Relaxed structures from a DFT study of Sc in place of Al paired with O in place of N at the 180° domain wall on (21-30) in wurtzite AlN

They can include metastable forms and reference structures, such as a clean host or a free molecule. Learned potentials proposed many of the starting structures, and made any amorphous part.

The defect with the wall at one place (Al107N107OSc, charge +1), relaxed in r2SCAN+rVV10:
216
Lattice="9.9454 0 0 0 8.2116 0 -0.0002 2.931 27.5021" pbc="T T T"
N 2.649 0.241 0.378
N 7.621 0.24 0.378
Al 4.562 0.252 0.381
Al 9.534 0.251 0.38
N 0.161 1.981 0.716
Al 2.076 1.97 0.717
N 5.134 1.982 0.717
Al 7.048 1.97 0.717
N 2.645 5.527 1.4
Al 4.565 5.529 1.403
N 7.617 5.526 1.4
Al 9.537 5.528 1.402
N 0.175 7.277 1.71
Al 2.061 7.271 1.698
N 5.148 7.277 1.712
Al 7.033 7.271 1.699
N 2.659 2.589 2.389
Al 4.549 2.587 2.38
N 7.631 2.589 2.39
Al 9.521 2.587 2.378
N 0.173 4.339 2.727
Al 2.064 4.344 2.716
N 5.146 4.339 2.729
Al 7.036 4.344 2.717
N 2.655 7.865 3.4
Al 4.55 7.867 3.399
N 7.627 7.865 3.401
Al 9.523 7.866 3.396
N 0.169 1.411 3.737
Al 2.066 1.41 3.732
N 5.141 1.412 3.741
Al 7.038 1.41 3.734
N 2.655 4.928 4.418
Al 4.551 4.929 4.413
N 7.628 4.928 4.42
Al 9.523 4.928 4.41
N 0.169 6.686 4.749
Al 2.067 6.688 4.741
Al 7.039 6.688 4.743
N 5.141 6.688 4.754
N 2.655 1.998 5.43
Al 4.552 1.998 5.423
N 7.627 1.997 5.434
Al 9.523 1.997 5.417
N 0.168 3.753 5.769
Al 2.066 3.755 5.758
N 5.141 3.756 5.772
Al 7.037 3.756 5.761
N 2.654 7.275 6.444
Al 4.551 7.275 6.435
N 7.626 7.275 6.447
Al 9.522 7.273 6.428
N 0.168 0.819 6.775
Al 2.066 0.822 6.766
N 5.14 0.822 6.785
Al 7.035 0.821 6.773
Al 9.521 4.34 7.446
N 2.652 4.342 7.462
Al 4.549 4.343 7.452
N 7.625 4.341 7.466
N 0.167 6.098 7.791
Al 2.065 6.1 7.782
N 5.137 6.102 7.802
Al 7.033 6.1 7.785
Al 9.518 1.41 8.442
N 2.653 1.41 8.47
Al 4.551 1.411 8.463
N 7.623 1.409 8.482
N 0.165 3.161 8.812
Al 2.064 3.166 8.798
N 5.137 3.169 8.818
Al 7.032 3.169 8.805
N 2.649 6.689 9.489
Al 4.548 6.689 9.481
N 7.621 6.688 9.492
Al 9.514 6.682 9.459
N 0.164 8.442 9.807
Al 2.065 8.448 9.799
Al 7.028 8.444 9.817
N 5.135 8.45 9.835
Al 9.515 3.745 10.485
N 2.646 3.752 10.504
Al 4.547 3.754 10.498
N 7.623 3.755 10.514
N 0.164 5.505 10.823
Al 2.065 5.507 10.821
N 5.133 5.516 10.849
Al 7.026 5.516 10.833
Al 9.504 9.071 11.43
N 2.634 9.047 11.508
Al 4.539 9.049 11.508
N 7.631 9.025 11.54
N 0.154 2.573 11.879
Al 2.06 2.597 11.858
N 5.133 2.585 11.865
Al 7.027 2.59 11.863
Al 9.499 6.047 12.478
N 2.635 6.092 12.529
Al 4.539 6.09 12.533
N 7.627 6.126 12.539
O 0.234 7.806 12.679
Al 2.158 7.851 12.832
N 5.076 7.865 12.88
Al 6.968 7.864 12.874
N 2.65 3.192 13.545
Al 4.539 3.181 13.559
N 7.614 3.184 13.558
Al 9.502 3.221 13.565
Al 2.055 4.939 13.909
N 5.138 4.937 13.894
Al 7.023 4.94 13.911
N 0.156 4.991 13.886
N 2.561 8.447 14.564
N 7.532 8.449 14.567
Al 4.51 8.46 14.598
Sc 9.583 8.46 14.591
Al 2.099 2.042 14.909
N 5.074 2.001 14.9
Al 7 2.003 14.89
N 0.188 2.14 14.918
N 2.647 5.517 15.574
Al 4.558 5.538 15.582
N 7.603 5.531 15.581
Al 9.518 5.516 15.613
N 5.083 7.283 15.925
Al 7.003 7.257 15.927
N 0.193 7.192 16.025
Al 2.095 7.238 15.966
Al 0.283 2.625 16.726
N 2.197 2.59 16.693
Al 5.215 2.601 16.696
N 7.129 2.58 16.663
Al 2.758 4.324 17.038
N 4.668 4.34 17.017
Al 7.698 4.309 17.031
N 9.613 4.327 17.04
N 2.203 7.879 17.717
Al 5.215 7.877 17.724
N 7.137 7.867 17.689
Al 0.284 7.867 17.767
Al 2.772 9.624 18.033
N 4.651 9.629 18.02
Al 7.728 9.614 18.003
N 9.623 9.619 18.007
Al 0.268 4.942 18.708
N 2.161 4.941 18.692
Al 5.247 4.936 18.702
N 7.134 4.935 18.693
N 4.651 6.686 19.039
Al 7.726 6.693 19.034
Al 2.766 6.691 19.051
N 9.617 6.688 19.058
Al 0.267 10.215 19.724
N 2.163 10.215 19.71
Al 5.249 10.216 19.722
N 7.145 10.21 19.696
N 4.651 3.761 20.043
N 9.625 3.76 20.047
Al 2.754 3.76 20.057
Al 7.729 3.757 20.053
N 2.166 7.279 20.73
Al 5.244 7.279 20.738
N 7.138 7.278 20.722
Al 0.269 7.277 20.751
Al 2.754 9.039 21.07
N 4.653 9.038 21.059
Al 7.727 9.037 21.064
N 9.625 9.038 21.062
Al 0.268 4.345 21.748
N 2.165 4.347 21.738
Al 5.24 4.345 21.744
N 7.138 4.345 21.735
Al 2.755 6.104 22.087
N 4.652 6.103 22.077
Al 7.726 6.103 22.081
N 9.623 6.1 22.084
Al 0.267 9.625 22.763
N 2.166 9.625 22.756
Al 5.24 9.624 22.761
N 7.138 9.624 22.751
Al 2.756 3.172 23.093
N 4.652 3.172 23.088
Al 7.728 3.172 23.091
N 9.624 3.171 23.091
Al 0.269 6.689 23.776
N 2.166 6.689 23.771
Al 5.242 6.69 23.772
N 7.138 6.688 23.768
Al 2.757 8.446 24.107
N 4.653 8.447 24.106
Al 7.729 8.445 24.104
N 9.625 8.447 24.107
Al 0.271 3.756 24.789
N 2.162 3.761 24.78
Al 5.244 3.756 24.788
N 7.134 3.761 24.779
Al 2.76 5.513 25.127
N 4.649 5.511 25.119
Al 7.731 5.513 25.125
N 9.621 5.511 25.121
Al 0.274 9.041 25.806
N 2.16 9.035 25.797
Al 5.247 9.041 25.805
N 7.133 9.035 25.795
Al 2.744 10.783 26.102
N 4.663 10.785 26.108
Al 7.716 10.783 26.101
N 9.636 10.785 26.108
Al 0.26 6.13 26.789
N 2.175 6.119 26.793
Al 5.233 6.13 26.789
N 7.147 6.118 26.792
Al 2.746 7.849 27.124
Al 7.718 7.849 27.123
N 4.66 7.86 27.13
N 9.632 7.86 27.129

The defect with the wall at one place (Al107N107OSc, charge +1), relaxed in r2SCAN+rVV10:
216
Lattice="9.9454 0 0 0 8.2116 0 -0.0002 2.931 27.5021" pbc="T T T"
N 2.649 0.24 0.378
N 7.621 0.24 0.378
Al 4.563 0.251 0.381
Al 9.535 0.251 0.381
N 0.162 1.982 0.716
Al 2.076 1.97 0.716
N 5.134 1.982 0.716
Al 7.049 1.97 0.716
N 2.646 5.526 1.4
Al 4.565 5.528 1.403
N 7.618 5.526 1.4
Al 9.537 5.528 1.403
N 0.176 7.276 1.71
Al 2.062 7.271 1.698
N 5.148 7.277 1.712
Al 7.034 7.271 1.699
N 2.66 2.589 2.389
Al 4.549 2.587 2.38
N 7.632 2.588 2.39
Al 9.521 2.587 2.378
N 0.174 4.338 2.728
Al 2.064 4.344 2.716
N 5.146 4.339 2.729
Al 7.037 4.344 2.717
N 2.655 7.864 3.401
Al 4.551 7.866 3.399
N 7.628 7.864 3.402
Al 9.523 7.866 3.396
N 0.169 1.411 3.737
Al 2.066 1.41 3.732
N 5.142 1.412 3.74
Al 7.038 1.409 3.734
N 2.656 4.928 4.418
Al 4.551 4.928 4.413
N 7.628 4.927 4.42
Al 9.524 4.927 4.411
N 0.169 6.685 4.749
Al 2.067 6.687 4.741
Al 7.039 6.688 4.743
N 5.141 6.687 4.754
N 2.656 1.997 5.43
Al 4.553 1.997 5.422
N 7.628 1.996 5.434
Al 9.524 1.996 5.416
N 0.168 3.752 5.77
Al 2.066 3.754 5.759
N 5.141 3.755 5.773
Al 7.038 3.754 5.762
N 2.654 7.274 6.445
Al 4.551 7.274 6.436
N 7.627 7.274 6.448
Al 9.523 7.271 6.428
N 0.169 0.818 6.774
Al 2.067 0.821 6.766
N 5.141 0.821 6.785
Al 7.036 0.82 6.773
Al 9.522 4.338 7.447
N 2.653 4.34 7.463
Al 4.55 4.341 7.453
N 7.626 4.34 7.467
N 0.168 6.096 7.791
Al 2.066 6.098 7.782
N 5.138 6.101 7.802
Al 7.034 6.098 7.786
Al 9.518 1.409 8.441
N 2.654 1.409 8.469
Al 4.551 1.411 8.462
N 7.624 1.407 8.481
N 0.165 3.159 8.814
Al 2.065 3.165 8.8
N 5.137 3.168 8.819
Al 7.033 3.168 8.807
N 2.65 6.687 9.491
Al 4.549 6.687 9.482
N 7.622 6.686 9.493
Al 9.515 6.679 9.46
N 0.165 8.44 9.805
Al 2.066 8.446 9.798
N 5.136 8.449 9.833
Al 7.029 8.443 9.817
Al 9.516 3.743 10.488
N 2.647 3.75 10.506
Al 4.548 3.753 10.499
N 7.623 3.753 10.517
N 0.164 5.502 10.825
Al 2.066 5.505 10.822
Al 7.026 5.515 10.835
N 5.133 5.515 10.851
Al 9.504 9.069 11.427
N 2.636 9.045 11.505
Al 4.54 9.048 11.504
N 7.632 9.024 11.538
N 0.156 2.569 11.883
Al 2.063 2.594 11.862
N 5.134 2.583 11.867
Al 7.029 2.588 11.869
Al 9.5 6.042 12.482
N 2.636 6.092 12.531
Al 4.54 6.088 12.537
N 7.626 6.127 12.542
O 0.237 7.802 12.672
Al 2.16 7.852 12.829
N 5.076 7.867 12.877
Al 6.969 7.867 12.874
N 2.647 3.184 13.55
Al 4.543 3.181 13.556
N 7.612 3.179 13.564
Al 9.505 3.221 13.566
Al 2.056 4.936 13.906
N 5.131 4.939 13.9
Al 7.023 4.938 13.906
N 0.152 4.993 13.894
N 2.556 8.452 14.559
Al 4.513 8.456 14.592
N 7.532 8.451 14.566
Sc 9.587 8.452 14.578
Al 2.075 2.049 14.941
N 5.101 2.002 14.917
Al 6.995 2.01 14.932
N 0.199 2.144 14.946
N 2.652 5.503 15.596
Al 4.535 5.516 15.615
N 7.615 5.519 15.597
Al 9.499 5.5 15.647
N 5.074 7.277 15.918
Al 7.001 7.261 15.917
N 0.185 7.195 16.017
Al 2.095 7.245 15.956
N 2.651 2.606 16.61
Al 4.559 2.621 16.614
N 7.605 2.596 16.595
Al 9.52 2.637 16.637
Al 7.038 4.332 16.946
N 5.13 4.351 16.938
N 0.15 4.348 16.969
Al 2.066 4.333 16.955
N 2.196 7.876 17.709
Al 5.214 7.881 17.714
N 7.129 7.858 17.682
Al 0.282 7.873 17.758
N 4.668 9.619 18.034
Al 7.706 9.587 18.04
N 9.627 9.604 18.031
Al 2.755 9.608 18.055
N 2.178 4.947 18.718
Al 5.231 4.945 18.733
N 7.151 4.939 18.711
Al 0.258 4.953 18.75
Al 2.768 6.687 19.046
N 4.649 6.693 19.035
Al 7.728 6.687 19.029
N 9.615 6.696 19.056
Al 0.269 10.217 19.716
N 2.16 10.22 19.71
Al 5.248 10.217 19.715
N 7.138 10.214 19.704
N 4.649 3.757 20.045
Al 7.73 3.76 20.047
Al 2.758 3.763 20.051
N 9.62 3.756 20.05
N 2.166 7.283 20.727
Al 5.245 7.285 20.737
N 7.139 7.282 20.718
Al 0.27 7.285 20.751
Al 2.755 9.041 21.072
N 4.652 9.042 21.059
Al 7.728 9.038 21.069
N 9.625 9.043 21.063
N 2.165 4.347 21.738
Al 5.242 4.345 21.747
N 7.138 4.344 21.734
Al 0.269 4.344 21.751
Al 2.755 6.105 22.083
N 4.652 6.104 22.073
Al 7.726 6.104 22.078
N 9.623 6.102 22.08
Al 0.267 9.626 22.764
N 2.166 9.627 22.756
Al 5.24 9.625 22.761
N 7.138 9.625 22.753
Al 2.756 3.174 23.093
N 4.652 3.173 23.089
Al 7.728 3.173 23.091
N 9.624 3.173 23.092
Al 0.269 6.691 23.774
N 2.166 6.689 23.769
Al 5.242 6.691 23.77
N 7.138 6.689 23.766
Al 2.757 8.447 24.106
N 4.653 8.448 24.106
Al 7.729 8.446 24.105
N 9.625 8.448 24.107
Al 0.271 3.757 24.79
N 2.162 3.762 24.781
Al 5.244 3.757 24.788
N 7.134 3.762 24.779
Al 2.76 5.514 25.125
N 4.649 5.512 25.117
Al 7.732 5.514 25.124
N 9.621 5.512 25.12
Al 0.274 9.041 25.806
N 2.16 9.036 25.797
Al 5.247 9.041 25.805
N 7.133 9.035 25.796
Al 2.744 10.784 26.102
N 4.664 10.786 26.108
Al 7.716 10.784 26.101
N 9.636 10.785 26.108
Al 0.26 6.131 26.789
N 2.175 6.119 26.792
Al 5.233 6.131 26.788
N 7.147 6.119 26.791
Al 2.747 7.849 27.124
Al 7.719 7.849 27.123
N 4.661 7.86 27.129
N 9.633 7.86 27.129
